Relaxed surfaces of OsSi9Ni30 (I4/m)

Miller indices refer to the conventional cell with roughly a = 11.0 Å, c = 7.0 Å. A slab's termination, or an adsorbate's site, needn't be the most stable one. Unless it was free, the lattice is the bulk crystal's, which may come from another functional.

A (211) slab (60 Ni, 2 Os and 18 Si atoms), relaxed in RPBE with the first 40 atoms held:
80
Lattice="8.6876 0 0 -4.344 12.5396 0 0 0 20.5497" pbc="T T F"
Ni 6.507 1.25 9.249
Ni 6.505 3.757 9.248
Si 0 5.016 9.249
Ni 4.344 5.016 9.249
Ni 2.182 6.275 9.25
Ni 6.513 6.262 9.233
Ni 0.012 7.522 9.236
Si 4.338 7.525 9.243
Ni -2.179 8.784 9.236
Ni 2.18 8.781 9.248
Si 0.005 10.037 9.245
Ni 4.341 10.037 9.242
Ni -2.172 11.285 9.249
Ni 2.172 11.285 9.249
Ni 2.179 1.247 9.262
Ni -0.012 2.509 9.262
Si 4.35 2.506 9.254
Ni 2.175 3.77 9.264
Ni 0.003 12.534 9.256
Si 4.339 12.534 9.252
Si 2.908 0.006 11.297
Ni 7.238 0.004 11.288
Ni 0.724 1.254 11.296
Ni 5.068 1.254 11.296
Ni 2.898 2.504 11.305
Si 7.228 2.502 11.295
Ni 0.726 3.755 11.306
Ni 5.06 3.757 11.295
Ni -1.449 4.998 11.294
Si 2.899 5.008 11.307
Ni 0.738 6.258 11.296
Ni 5.055 6.261 11.298
Os -1.448 7.524 11.296
Ni 2.896 7.524 11.296
Ni 0.737 8.787 11.294
Ni 5.054 8.789 11.296
Ni -1.447 10.049 11.299
Si 2.893 10.039 11.285
Ni -3.622 11.292 11.287
Ni 0.731 11.291 11.297
Ni 7.964 1.234 7.222
Ni 3.632 1.264 7.221
Ni 5.766 2.506 7.228
Ni 3.629 3.748 7.221
Ni -0.726 3.782 7.222
Ni 1.428 5.025 7.223
Si 5.775 5.025 7.222
Ni -0.714 6.256 7.221
Ni 3.636 6.294 7.226
Si 1.478 7.55 7.221
Ni 5.777 7.527 7.22
Ni -0.709 8.79 7.223
Ni 3.637 8.767 7.226
Si -2.899 10.028 7.22
Ni 1.434 10.027 7.229
Ni -0.712 11.259 7.23
Ni 3.627 11.301 7.228
Ni -2.916 12.534 7.22
Si 1.44 12.507 7.245
Os 1.444 2.508 7.268
Si 5.798 0.007 13.302
Ni 3.616 1.235 13.315
Ni 7.957 1.271 13.307
Si 1.451 2.498 13.309
Ni 5.815 2.51 13.312
Ni -0.724 3.74 13.315
Ni 3.609 3.775 13.318
Ni 1.466 5.004 13.322
Si 5.784 5.006 13.314
Ni -0.728 6.271 13.349
Ni 3.598 6.254 13.321
Si 1.453 7.525 13.315
Ni 5.791 7.526 13.349
Ni -0.728 8.776 13.349
Ni 3.596 8.789 13.316
Si -2.904 10.046 13.313
Ni 1.465 10.041 13.318
Ni -0.72 11.308 13.318
Ni 3.607 11.268 13.305
Ni -2.872 12.537 13.304

A (211) slab (60 Ni, 2 Os and 18 Si atoms), relaxed in RPBE with the first 40 atoms held:
80
Lattice="8.6876 0 0 -4.344 12.5396 0 0 0 20.5497" pbc="T T F"
Ni 7.964 1.234 5.972
Ni 3.632 1.264 5.971
Os 1.444 2.508 6.018
Ni 5.766 2.506 5.978
Ni 3.629 3.748 5.971
Ni -0.726 3.782 5.972
Ni 1.428 5.025 5.973
Si 5.775 5.025 5.972
Ni -0.714 6.256 5.97
Ni 3.636 6.294 5.976
Si 1.478 7.55 5.971
Ni 5.777 7.527 5.969
Ni -0.709 8.79 5.972
Ni 3.637 8.767 5.976
Si -2.899 10.028 5.97
Ni 1.434 10.027 5.979
Ni -0.712 11.259 5.98
Ni 3.627 11.301 5.977
Ni -2.916 12.534 5.969
Si 1.44 12.507 5.995
Ni 2.179 1.247 8.012
Ni 6.507 1.25 7.999
Ni -0.012 2.509 8.012
Si 4.35 2.506 8.004
Ni 2.175 3.77 8.014
Ni 6.505 3.757 7.998
Si 0 5.016 7.999
Ni 4.344 5.016 7.999
Ni 2.182 6.275 8
Ni 6.513 6.262 7.983
Ni 0.012 7.522 7.986
Si 4.338 7.525 7.993
Ni -2.179 8.784 7.986
Ni 2.18 8.781 7.998
Si 0.005 10.037 7.995
Ni 4.341 10.037 7.992
Ni -2.172 11.285 7.999
Ni 2.172 11.285 7.999
Ni 0.003 12.534 8.006
Si 4.339 12.534 8.002
Ni 7.246 0.002 10.033
Ni 0.722 1.245 10.039
Ni 5.066 1.261 10.036
Ni 2.903 2.504 10.046
Ni 0.722 3.758 10.043
Ni 5.059 3.753 10.032
Ni -1.444 5.008 10.028
Ni 0.725 6.257 10.03
Ni 5.059 6.272 10.033
Ni 2.901 7.524 10.032
Ni 0.726 8.789 10.027
Ni 5.059 8.778 10.029
Ni -1.441 10.039 10.032
Ni -3.626 11.295 10.027
Ni 0.726 11.289 10.035
Si 2.896 0.01 10.081
Si 7.231 2.489 10.078
Si 2.899 5.004 10.08
Os -1.446 7.526 10.136
Si 2.9 10.05 10.067
Si 5.797 0.007 12.046
Ni 3.618 1.237 12.068
Ni 7.96 1.27 12.063
Si 1.452 2.498 12.053
Ni 5.814 2.511 12.063
Ni -0.721 3.741 12.062
Ni 3.61 3.773 12.068
Ni 1.466 5.003 12.068
Si 5.782 5.001 12.054
Ni -0.725 6.262 12.128
Ni 3.598 6.256 12.067
Si 1.458 7.525 12.053
Ni 5.782 7.529 12.127
Ni -0.721 8.785 12.128
Ni 3.596 8.79 12.062
Si -2.906 10.049 12.055
Ni 1.464 10.045 12.065
Ni -0.72 11.308 12.066
Ni 3.609 11.272 12.063
Ni -2.874 12.536 12.06

A (211) slab (60 Ni, 2 Os and 18 Si atoms), relaxed in RPBE with the first 40 atoms held:
80
Lattice="8.6876 0 0 -4.344 12.5396 0 0 0 20.5497" pbc="T T F"
Si 5.798 0.007 5.998
Ni 3.616 1.234 5.984
Ni 7.957 1.271 5.992
Si 1.451 2.498 5.99
Ni 5.815 2.51 5.987
Ni -0.723 3.74 5.985
Ni 3.609 3.775 5.981
Ni 1.466 5.004 5.977
Si 5.784 5.006 5.986
Ni -0.728 6.271 5.95
Ni 3.598 6.254 5.979
Si 1.453 7.525 5.985
Ni 5.791 7.526 5.951
Ni -0.728 8.775 5.951
Ni 3.596 8.789 5.984
Si -2.904 10.046 5.987
Ni 1.465 10.041 5.981
Ni -0.72 11.308 5.982
Ni 3.607 11.268 5.995
Ni -2.871 12.537 5.996
Si 2.908 0.006 8.002
Ni 7.238 0.004 8.012
Ni 0.724 1.254 8.003
Ni 5.068 1.254 8.003
Ni 2.898 2.504 7.995
Si 7.228 2.502 8.004
Ni 0.726 3.755 7.994
Ni 5.06 3.757 8.004
Ni -1.449 4.998 8.006
Si 2.899 5.008 7.992
Ni 0.738 6.258 8.003
Ni 5.055 6.261 8.001
Os -1.448 7.524 8.003
Ni 2.896 7.524 8.003
Ni 0.737 8.787 8.005
Ni 5.054 8.789 8.003
Ni -1.447 10.049 8.001
Si 2.893 10.039 8.014
Ni -3.622 11.292 8.013
Ni 0.731 11.291 8.002
Ni 4.339 0 10.036
Ni 2.185 1.236 10.029
Ni 6.509 1.251 10.048
Ni -0.032 2.507 10.029
Ni 2.178 3.787 10.026
Ni 6.509 3.757 10.046
Ni 4.338 5.014 10.041
Ni 2.18 6.268 10.04
Ni 2.183 8.784 10.038
Ni 4.339 10.038 10.048
Ni -2.17 11.29 10.043
Ni 2.174 11.278 10.041
Si 4.348 2.508 10.083
Si -0.001 5.018 10.093
Ni -2.172 6.27 10.072
Ni 0.007 7.519 10.072
Si 4.337 7.526 10.086
Ni -2.17 8.777 10.067
Si 0.004 10.035 10.085
Si 4.34 12.534 10.083
Os 1.442 2.508 12.017
Si 1.438 12.505 12.048
Ni 7.962 1.236 12.083
Ni 3.629 1.265 12.082
Ni 5.766 2.507 12.076
Ni 3.626 3.75 12.081
Ni -0.727 3.78 12.083
Ni 1.428 5.025 12.081
Si 5.772 5.023 12.074
Ni -0.717 6.256 12.093
Ni 3.634 6.293 12.074
Si 1.483 7.55 12.075
Ni 5.777 7.528 12.09
Ni -0.709 8.789 12.089
Ni 3.637 8.769 12.073
Si -2.899 10.03 12.076
Ni 1.436 10.026 12.07
Ni -0.712 11.26 12.072
Ni 3.626 11.3 12.073
Ni -2.915 12.535 12.083

A (211) slab with N added as an adsorbate (1 N, 60 Ni, 2 Os and 18 Si atoms), relaxed in RPBE with the first 40 atoms held:
81
Lattice="8.6876 0 0 4.3436 12.5396 0 0 0 20.5497" pbc="T T F"
Si 5.798 0.007 5.998
Ni 3.616 1.234 5.984
Ni 7.957 1.271 5.992
Si 1.451 2.498 5.99
Ni 5.815 2.51 5.987
Ni 7.964 3.74 5.985
Ni 3.609 3.775 5.981
Si 5.784 5.006 5.986
Ni 10.153 5.004 5.977
Ni 3.598 6.254 5.979
Ni 7.959 6.271 5.95
Ni 5.791 7.526 5.951
Si 10.14 7.525 5.985
Ni 3.596 8.789 5.984
Ni 7.96 8.775 5.951
Si 5.783 10.046 5.987
Ni 10.152 10.041 5.981
Ni 7.967 11.308 5.982
Ni 12.295 11.268 5.995
Ni 5.816 12.537 5.996
Si 2.908 0.006 8.002
Ni 7.238 0.004 8.012
Ni 0.724 1.254 8.003
Ni 5.068 1.254 8.003
Ni 2.898 2.504 7.995
Si 7.228 2.502 8.004
Ni 5.06 3.757 8.004
Ni 9.414 3.755 7.994
Si 2.899 5.008 7.992
Ni 7.239 4.998 8.006
Ni 5.055 6.261 8.001
Ni 9.425 6.258 8.003
Ni 2.896 7.524 8.003
Os 7.24 7.524 8.003
Ni 5.054 8.789 8.003
Ni 9.425 8.787 8.005
Ni 7.24 10.049 8.001
Si 11.58 10.039 8.014
Ni 5.065 11.292 8.013
Ni 9.419 11.291 8.002
Ni 6.51 3.729 10.017
Ni 2.183 3.791 10.007
Ni 4.347 5.018 10.04
Ni 2.18 6.272 10.039
Ni 10.869 8.777 10.033
Ni 4.329 10.019 10.04
Ni 10.847 11.264 10.034
Ni 8.654 12.523 10.013
Ni 2.148 1.245 10.057
Ni 6.515 1.225 10.079
Si 4.328 2.508 10.067
Ni 8.675 2.484 10.05
Si 8.704 5.003 10.079
Ni 6.534 6.25 10.07
Si 4.339 7.514 10.08
Ni 8.695 7.524 10.066
Ni 6.509 8.764 10.064
Si 8.68 10.027 10.073
Ni 6.475 11.295 10.073
Si 13.017 12.53 10.094
Ni 3.687 1.253 12.039
Ni 7.927 3.84 12.04
Si 10.109 12.481 12.035
Ni 5.766 2.56 12.061
Ni 3.608 3.75 12.072
Si 5.77 5.028 12.067
Ni 10.123 5.02 12.079
Ni 3.628 6.271 12.079
Ni 7.998 6.289 12.093
Ni 5.771 7.504 12.088
Si 10.165 7.541 12.078
Ni 3.629 8.733 12.068
Ni 7.95 8.795 12.088
Si 5.778 9.997 12.07
Ni 10.102 9.988 12.063
Ni 12.274 11.231 12.056
Ni 7.989 11.259 12.063
Ni 7.867 1.178 12.196
Os 1.434 2.511 12.183
Ni 5.768 12.435 12.202
N 0.725 1.281 13.299

A (211) slab with N added as an adsorbate (1 N, 60 Ni, 2 Os and 18 Si atoms), relaxed in RPBE with the first 40 atoms held:
81
Lattice="8.6876 0 0 4.3436 12.5396 0 0 0 20.5497" pbc="T T F"
Si 5.798 0.007 5.998
Ni 3.616 1.234 5.984
Ni 7.957 1.271 5.992
Si 1.451 2.498 5.99
Ni 5.815 2.51 5.987
Ni 7.964 3.74 5.985
Ni 3.609 3.775 5.981
Si 5.784 5.006 5.986
Ni 10.153 5.004 5.977
Ni 3.598 6.254 5.979
Ni 7.959 6.271 5.95
Ni 5.791 7.526 5.951
Si 10.14 7.525 5.985
Ni 3.596 8.789 5.984
Ni 7.96 8.775 5.951
Si 5.783 10.046 5.987
Ni 10.152 10.041 5.981
Ni 7.967 11.308 5.982
Ni 12.295 11.268 5.995
Ni 5.816 12.537 5.996
Si 2.908 0.006 8.002
Ni 7.238 0.004 8.012
Ni 0.724 1.254 8.003
Ni 5.068 1.254 8.003
Ni 2.898 2.504 7.995
Si 7.228 2.502 8.004
Ni 5.06 3.757 8.004
Ni 9.414 3.755 7.994
Si 2.899 5.008 7.992
Ni 7.239 4.998 8.006
Ni 5.055 6.261 8.001
Ni 9.425 6.258 8.003
Ni 2.896 7.524 8.003
Os 7.24 7.524 8.003
Ni 5.054 8.789 8.003
Ni 9.425 8.787 8.005
Ni 7.24 10.049 8.001
Si 11.58 10.039 8.014
Ni 5.065 11.292 8.013
Ni 9.419 11.291 8.002
Ni 2.181 1.235 10.015
Ni 6.516 1.249 10.025
Ni 8.676 2.484 10.042
Ni 2.194 3.756 10.038
Ni 6.514 3.754 10.038
Ni 4.341 5.017 10.026
Ni 2.181 6.258 10.033
Ni 10.869 8.775 10.035
Ni 4.337 10.015 10.036
Ni 10.863 11.273 10.038
Ni 4.339 0.021 10.056
Si 4.334 2.496 10.086
Si 8.704 4.981 10.105
Ni 6.52 6.265 10.065
Si 4.345 7.52 10.075
Ni 8.7 7.5 10.066
Ni 6.533 8.778 10.068
Si 8.699 10.021 10.066
Ni 6.491 11.299 10.066
Si 4.356 12.534 10.089
Ni 5.762 2.503 12.048
Ni 8.011 11.194 12.042
Si 10.137 12.489 12.039
Ni 7.906 1.204 12.063
Ni 3.663 3.795 12.061
Ni 7.926 3.788 12.094
Si 5.772 5.036 12.068
Ni 10.113 5.06 12.091
Ni 3.636 6.302 12.066
Ni 7.957 6.254 12.096
Ni 5.782 7.531 12.089
Si 10.175 7.548 12.078
Ni 3.645 8.757 12.07
Ni 8.001 8.756 12.09
Si 5.79 10.001 12.073
Ni 10.146 10.003 12.07
Ni 12.327 11.274 12.052
Ni 3.675 1.182 12.192
Os 1.393 2.59 12.153
Ni 5.816 12.445 12.203
N 2.125 1.323 13.234

A (211) slab with N added as an adsorbate (1 N, 60 Ni, 2 Os and 18 Si atoms), relaxed in RPBE with the first 40 atoms held:
81
Lattice="8.6876 0 0 4.3436 12.5396 0 0 0 20.5497" pbc="T T F"
Si 5.798 0.007 5.998
Ni 3.616 1.234 5.984
Ni 7.957 1.271 5.992
Si 1.451 2.498 5.99
Ni 5.815 2.51 5.987
Ni 7.964 3.74 5.985
Ni 3.609 3.775 5.981
Si 5.784 5.006 5.986
Ni 10.153 5.004 5.977
Ni 3.598 6.254 5.979
Ni 7.959 6.271 5.95
Ni 5.791 7.526 5.951
Si 10.14 7.525 5.985
Ni 3.596 8.789 5.984
Ni 7.96 8.775 5.951
Si 5.783 10.046 5.987
Ni 10.152 10.041 5.981
Ni 7.967 11.308 5.982
Ni 12.295 11.268 5.995
Ni 5.816 12.537 5.996
Si 2.908 0.006 8.002
Ni 7.238 0.004 8.012
Ni 0.724 1.254 8.003
Ni 5.068 1.254 8.003
Ni 2.898 2.504 7.995
Si 7.228 2.502 8.004
Ni 5.06 3.757 8.004
Ni 9.414 3.755 7.994
Si 2.899 5.008 7.992
Ni 7.239 4.998 8.006
Ni 5.055 6.261 8.001
Ni 9.425 6.258 8.003
Ni 2.896 7.524 8.003
Os 7.24 7.524 8.003
Ni 5.054 8.789 8.003
Ni 9.425 8.787 8.005
Ni 7.24 10.049 8.001
Si 11.58 10.039 8.014
Ni 5.065 11.292 8.013
Ni 9.419 11.291 8.002
Ni 2.168 1.255 10.032
Ni 6.499 1.256 10.04
Ni 8.679 2.509 10.029
Ni 2.168 3.765 10.026
Ni 6.5 3.753 10.036
Ni 4.335 5.026 10.034
Ni 2.18 6.272 10.034
Ni 10.873 8.791 10.036
Ni 4.343 10.036 10.045
Ni 6.519 11.286 10.038
Ni 10.87 11.284 10.036
Ni 8.68 12.529 10.03
Si 0.011 0.027 10.075
Si 4.312 2.506 10.07
Si 8.702 4.984 10.082
Ni 6.524 6.263 10.061
Si 4.341 7.528 10.082
Ni 8.699 7.522 10.063
Ni 6.518 8.774 10.064
Si 8.694 10.035 10.081
Si 10.127 12.512 12.035
Ni 7.952 1.227 12.062
Ni 3.639 1.261 12.056
Ni 5.771 2.509 12.06
Ni 3.636 3.755 12.052
Ni 7.951 3.79 12.061
Si 5.773 5.019 12.059
Ni 10.113 5.036 12.059
Ni 3.629 6.292 12.068
Ni 7.971 6.262 12.076
Ni 5.773 7.525 12.084
Si 10.168 7.549 12.067
Ni 3.634 8.768 12.072
Ni 7.976 8.792 12.085
Si 5.788 10.033 12.07
Ni 10.12 10.03 12.065
Ni 7.971 11.265 12.067
Ni 12.314 11.297 12.059
Ni 5.769 12.525 12.061
Os 1.441 2.51 12.606
N 1.44 2.51 14.269

A (211) slab with O added as an adsorbate (60 Ni, 1 O, 2 Os and 18 Si atoms), relaxed in RPBE with the first 40 atoms held:
81
Lattice="8.6876 0 0 4.3436 12.5396 0 0 0 20.5497" pbc="T T F"
Si 5.798 0.007 5.998
Ni 3.616 1.234 5.984
Ni 7.957 1.271 5.992
Si 1.451 2.498 5.99
Ni 5.815 2.51 5.987
Ni 7.964 3.74 5.985
Ni 3.609 3.775 5.981
Si 5.784 5.006 5.986
Ni 10.153 5.004 5.977
Ni 3.598 6.254 5.979
Ni 7.959 6.271 5.95
Ni 5.791 7.526 5.951
Si 10.14 7.525 5.985
Ni 3.596 8.789 5.984
Ni 7.96 8.775 5.951
Si 5.783 10.046 5.987
Ni 10.152 10.041 5.981
Ni 7.967 11.308 5.982
Ni 12.295 11.268 5.995
Ni 5.816 12.537 5.996
Si 2.908 0.006 8.002
Ni 7.238 0.004 8.012
Ni 0.724 1.254 8.003
Ni 5.068 1.254 8.003
Ni 2.898 2.504 7.995
Si 7.228 2.502 8.004
Ni 5.06 3.757 8.004
Ni 9.414 3.755 7.994
Si 2.899 5.008 7.992
Ni 7.239 4.998 8.006
Ni 5.055 6.261 8.001
Ni 9.425 6.258 8.003
Ni 2.896 7.524 8.003
Os 7.24 7.524 8.003
Ni 5.054 8.789 8.003
Ni 9.425 8.787 8.005
Ni 7.24 10.049 8.001
Si 11.58 10.039 8.014
Ni 5.065 11.292 8.013
Ni 9.419 11.291 8.002
Ni 6.514 3.73 10.015
Ni 2.172 3.774 10.022
Ni 4.339 5.004 10.039
Ni 2.173 6.259 10.036
Ni 10.869 8.768 10.037
Ni 4.327 10.017 10.037
Ni 10.844 11.258 10.032
Ni 8.658 12.524 10.013
Ni 2.159 1.249 10.062
Ni 6.516 1.221 10.079
Si 4.338 2.501 10.063
Ni 8.676 2.491 10.059
Si 8.694 5.009 10.075
Ni 6.526 6.249 10.072
Si 4.336 7.512 10.082
Ni 8.693 7.524 10.065
Ni 6.506 8.763 10.066
Si 8.68 10.026 10.074
Ni 6.478 11.292 10.071
Si 13.018 12.528 10.079
Ni 3.697 1.246 12.047
Ni 7.921 3.844 12.047
Ni 12.284 11.248 12.046
Si 10.121 12.485 12.038
Ni 5.763 2.566 12.057
Ni 3.591 3.733 12.075
Si 5.767 5.028 12.068
Ni 10.119 4.996 12.079
Ni 3.622 6.269 12.074
Ni 8.008 6.292 12.091
Ni 5.772 7.501 12.089
Si 10.167 7.541 12.079
Ni 3.636 8.737 12.07
Ni 7.95 8.797 12.087
Si 5.777 10.011 12.07
Ni 10.106 9.991 12.065
Ni 7.991 11.257 12.059
Ni 7.889 1.211 12.151
Os 1.444 2.524 12.155
Ni 5.785 12.469 12.154
O 0.717 1.258 13.379

A (211) slab with O added as an adsorbate (60 Ni, 1 O, 2 Os and 18 Si atoms), relaxed in RPBE with the first 40 atoms held:
81
Lattice="8.6876 0 0 4.3436 12.5396 0 0 0 20.5497" pbc="T T F"
Si 5.798 0.007 5.998
Ni 3.616 1.234 5.984
Ni 7.957 1.271 5.992
Si 1.451 2.498 5.99
Ni 5.815 2.51 5.987
Ni 7.964 3.74 5.985
Ni 3.609 3.775 5.981
Si 5.784 5.006 5.986
Ni 10.153 5.004 5.977
Ni 3.598 6.254 5.979
Ni 7.959 6.271 5.95
Ni 5.791 7.526 5.951
Si 10.14 7.525 5.985
Ni 3.596 8.789 5.984
Ni 7.96 8.775 5.951
Si 5.783 10.046 5.987
Ni 10.152 10.041 5.981
Ni 7.967 11.308 5.982
Ni 12.295 11.268 5.995
Ni 5.816 12.537 5.996
Si 2.908 0.006 8.002
Ni 7.238 0.004 8.012
Ni 0.724 1.254 8.003
Ni 5.068 1.254 8.003
Ni 2.898 2.504 7.995
Si 7.228 2.502 8.004
Ni 5.06 3.757 8.004
Ni 9.414 3.755 7.994
Si 2.899 5.008 7.992
Ni 7.239 4.998 8.006
Ni 5.055 6.261 8.001
Ni 9.425 6.258 8.003
Ni 2.896 7.524 8.003
Os 7.24 7.524 8.003
Ni 5.054 8.789 8.003
Ni 9.425 8.787 8.005
Ni 7.24 10.049 8.001
Si 11.58 10.039 8.014
Ni 5.065 11.292 8.013
Ni 9.419 11.291 8.002
Ni 4.356 0.002 10.039
Ni 2.198 1.246 10.028
Ni 8.661 2.498 10.028
Ni 2.177 3.782 10.026
Ni 6.518 3.751 10.038
Ni 4.34 5 10.039
Ni 2.186 6.259 10.033
Ni 6.535 11.315 10.017
Ni 10.868 11.255 10.011
Ni 6.518 1.241 10.052
Si 4.351 2.504 10.079
Si 8.687 5.011 10.082
Ni 6.489 6.28 10.08
Si 4.353 7.539 10.096
Ni 8.693 7.5 10.051
Ni 6.527 8.802 10.097
Ni 10.894 8.759 10.056
Ni 4.38 10.032 10.104
Si 8.696 10.032 10.072
Si 13.029 12.535 10.074
Os 1.447 2.501 12.02
Ni 12.271 11.351 12.039
Si 10.116 12.514 12.044
Ni 3.631 1.252 12.09
Ni 7.966 1.26 12.094
Ni 5.767 2.503 12.073
Ni 3.625 3.731 12.083
Ni 7.962 3.776 12.079
Si 5.782 4.989 12.062
Ni 10.113 5.007 12.082
Ni 3.615 6.248 12.062
Ni 7.995 6.243 12.075
Ni 5.806 7.435 12.133
Si 10.159 7.525 12.06
Ni 3.544 8.75 12.127
Ni 8.045 8.766 12.054
Ni 10.119 10.06 12.055
Ni 7.965 11.25 12.065
Ni 5.769 12.533 12.067
Si 5.85 10.117 12.169
O 5.174 8.959 13.225

A (211) slab with O added as an adsorbate (60 Ni, 1 O, 2 Os and 18 Si atoms), relaxed in RPBE with the first 40 atoms held:
81
Lattice="8.6876 0 0 4.3436 12.5396 0 0 0 20.5497" pbc="T T F"
Ni 7.964 1.234 5.972
Ni 3.632 1.264 5.971
Os 1.444 2.508 6.018
Ni 5.766 2.506 5.978
Ni 3.629 3.748 5.971
Ni 7.962 3.782 5.972
Si 5.775 5.025 5.972
Ni 10.116 5.025 5.973
Ni 3.636 6.294 5.976
Ni 7.973 6.256 5.97
Ni 5.777 7.527 5.969
Si 10.166 7.55 5.971
Ni 3.637 8.767 5.976
Ni 7.978 8.79 5.972
Si 5.788 10.028 5.97
Ni 10.122 10.027 5.979
Ni 7.976 11.259 5.98
Ni 12.314 11.301 5.977
Ni 5.772 12.534 5.969
Si 10.128 12.507 5.995
Ni 2.179 1.247 8.012
Ni 6.507 1.25 7.999
Si 4.35 2.506 8.004
Ni 8.676 2.509 8.012
Ni 2.175 3.77 8.014
Ni 6.505 3.757 7.998
Ni 4.344 5.016 7.999
Si 8.688 5.016 7.999
Ni 2.182 6.275 8
Ni 6.513 6.262 7.983
Si 4.338 7.525 7.993
Ni 8.7 7.522 7.986
Ni 6.509 8.784 7.986
Ni 10.868 8.781 7.998
Ni 4.341 10.037 7.992
Si 8.692 10.037 7.995
Ni 6.516 11.285 7.999
Ni 10.859 11.285 7.999
Ni 8.69 12.534 8.006
Si 13.026 12.534 8.002
Ni 7.25 0 10.027
Ni 0.727 1.239 10.036
Ni 5.09 1.266 10.049
Ni 2.919 2.495 10.018
Ni 9.407 6.243 10.003
Ni 5.051 6.293 10.01
Ni 2.893 7.53 10.034
Ni 5.062 8.785 10.028
Ni 9.413 8.787 10.027
Ni 7.25 10.043 10.028
Ni 5.061 11.291 10.021
Ni 9.417 11.284 10.031
Si 2.898 0.006 10.074
Si 7.224 2.505 10.095
Ni 9.397 3.738 10.06
Ni 5.075 3.774 10.081
Si 2.901 5.004 10.067
Ni 7.217 5.009 10.091
Os 7.244 7.523 10.135
Si 11.586 10.047 10.065
Si 1.461 2.469 12.035
Ni 3.552 3.755 12.036
Si 10.159 7.54 12.049
Si 10.139 12.517 12.037
Ni 3.594 1.228 12.053
Ni 7.982 1.223 12.054
Ni 5.789 2.418 12.116
Ni 8.066 3.718 12.121
Ni 10.161 5.039 12.052
Si 5.69 5.091 12.138
Ni 3.603 6.248 12.061
Ni 8.023 6.312 12.105
Ni 5.788 7.515 12.124
Ni 3.605 8.781 12.067
Ni 7.949 8.806 12.126
Si 5.782 10.043 12.052
Ni 10.157 10.031 12.065
Ni 7.981 11.31 12.066
Ni 12.3 11.254 12.057
Ni 5.822 12.504 12.059
O 6.435 3.974 13.192

A (211) slab with O added as an adsorbate (60 Ni, 1 O, 2 Os and 18 Si atoms), relaxed in RPBE with the first 40 atoms held:
81
Lattice="8.6876 0 0 4.3436 12.5396 0 0 0 20.5497" pbc="T T F"
Si 5.798 0.007 5.998
Ni 3.616 1.234 5.984
Ni 7.957 1.271 5.992
Si 1.451 2.498 5.99
Ni 5.815 2.51 5.987
Ni 7.964 3.74 5.985
Ni 3.609 3.775 5.981
Si 5.784 5.006 5.986
Ni 10.153 5.004 5.977
Ni 3.598 6.254 5.979
Ni 7.959 6.271 5.95
Ni 5.791 7.526 5.951
Si 10.14 7.525 5.985
Ni 3.596 8.789 5.984
Ni 7.96 8.775 5.951
Si 5.783 10.046 5.987
Ni 10.152 10.041 5.981
Ni 7.967 11.308 5.982
Ni 12.295 11.268 5.995
Ni 5.816 12.537 5.996
Si 2.908 0.006 8.002
Ni 7.238 0.004 8.012
Ni 0.724 1.254 8.003
Ni 5.068 1.254 8.003
Ni 2.898 2.504 7.995
Si 7.228 2.502 8.004
Ni 5.06 3.757 8.004
Ni 9.414 3.755 7.994
Si 2.899 5.008 7.992
Ni 7.239 4.998 8.006
Ni 5.055 6.261 8.001
Ni 9.425 6.258 8.003
Ni 2.896 7.524 8.003
Os 7.24 7.524 8.003
Ni 5.054 8.789 8.003
Ni 9.425 8.787 8.005
Ni 7.24 10.049 8.001
Si 11.58 10.039 8.014
Ni 5.065 11.292 8.013
Ni 9.419 11.291 8.002
Ni 2.166 1.26 10.028
Ni 6.508 1.254 10.041
Ni 8.687 2.509 10.027
Ni 2.169 3.759 10.021
Ni 6.507 3.752 10.038
Ni 4.335 5.021 10.037
Ni 2.172 6.266 10.036
Ni 10.874 8.787 10.038
Ni 4.341 10.037 10.044
Ni 6.517 11.29 10.04
Ni 10.866 11.281 10.036
Ni 8.68 12.538 10.032
Si 0.01 0.026 10.064
Si 4.317 2.506 10.061
Si 8.702 4.984 10.071
Ni 6.526 6.262 10.062
Si 4.339 7.524 10.085
Ni 8.697 7.527 10.063
Ni 6.513 8.772 10.066
Si 8.692 10.037 10.084
Si 10.128 12.522 12.032
Ni 1.43 0.017 12.059
Ni 7.973 1.247 12.06
Ni 3.614 1.273 12.054
Ni 5.764 2.506 12.059
Ni 3.613 3.743 12.052
Ni 7.969 3.771 12.059
Si 5.772 5.008 12.056
Ni 10.119 4.997 12.055
Ni 3.621 6.286 12.071
Ni 7.987 6.25 12.072
Ni 5.774 7.514 12.086
Si 10.169 7.539 12.066
Ni 3.641 8.769 12.073
Ni 7.974 8.794 12.087
Si 5.79 10.045 12.067
Ni 10.12 10.032 12.067
Ni 7.97 11.274 12.07
Ni 12.32 11.311 12.056
Os 1.442 2.511 12.709
O 1.439 2.504 14.402
